Relaxed crystal structures

Na2HfCl6 (R-3), relaxed in HSE06+D3:
{"group": "R-3", "cell": {"a": 6.762, "c": 16.876}, "sites": [["Na", "6c", 0, 0, 0.3212], ["Hf", "3a", 0, 0, 0], ["Cl", "18f", -0.0206, 0.2869, 0.917]]}

Li2HfCl6 (R-3), relaxed in HSE06+D3:
{"group": "R-3", "cell": {"a": 6.236, "c": 17.281}, "sites": [["Li", "6c", 0, 0, 0.3329], ["Hf", "3a", 0, 0, 0], ["Cl", "18f", -0.0013, 0.3231, 0.9199]]}

Cu2HfCl6 (R-3), relaxed in HSE06+D3:
{"group": "R-3", "cell": {"a": 6.299, "c": 17.591}, "sites": [["Cu", "6c", 0, 0, 0.2555], ["Hf", "3a", 0, 0, 0], ["Cl", "18f", -0.0198, 0.3048, 0.9181]]}

Cs2HfCl6 (Fm-3m), relaxed in HSE06+D3:
{"group": "Fm-3m", "cell": {"a": 10.279}, "sites": [["Cs", "8c", 0.25, 0.25, 0.25], ["Hf", "4a", 0, 0, 0], ["Cl", "24e", 0.2383, 0, 0]]}

Cs2HfI6 (Fm-3m), relaxed in HSE06+D3:
{"group": "Fm-3m", "cell": {"a": 11.423}, "sites": [["Cs", "8c", 0.25, 0.25, 0.25], ["Hf", "4a", 0, 0, 0], ["I", "24e", 0.2475, 0, 0]]}

Ag2HfCl6 (R-3), relaxed in HSE06+D3:
{"group": "R-3", "cell": {"a": 6.579, "c": 17.159}, "sites": [["Ag", "6c", 0, 0, 0.2334], ["Hf", "3a", 0, 0, 0], ["Cl", "18f", -0.048, 0.2765, 0.9174]]}

Li2HfI6 (R-3), relaxed in HSE06+D3:
{"group": "R-3", "cell": {"a": 7.039, "c": 19.845}, "sites": [["Li", "6c", 0, 0, 0.3327], ["Hf", "3a", 0, 0, 0], ["I", "18f", -0.0018, 0.325, 0.9166]]}

Li2HfBr6 (P-31m), relaxed in HSE06+D3:
{"group": "P-31m", "cell": {"a": 6.539, "c": 5.989}, "sites": [["Li", "2d", "1/3", "2/3", 0.5], ["Hf", "1a", 0, 0, 0], ["Br", "6k", 0.3279, 0, 0.2454]]}

Li2HfCl6 (P-31m), relaxed in HSE06+D3:
{"group": "P-31m", "cell": {"a": 6.165, "c": 5.646}, "sites": [["Li", "2d", "1/3", "2/3", 0.5], ["Hf", "1a", 0, 0, 0], ["Cl", "6k", 0.3265, 0, 0.2468]]}
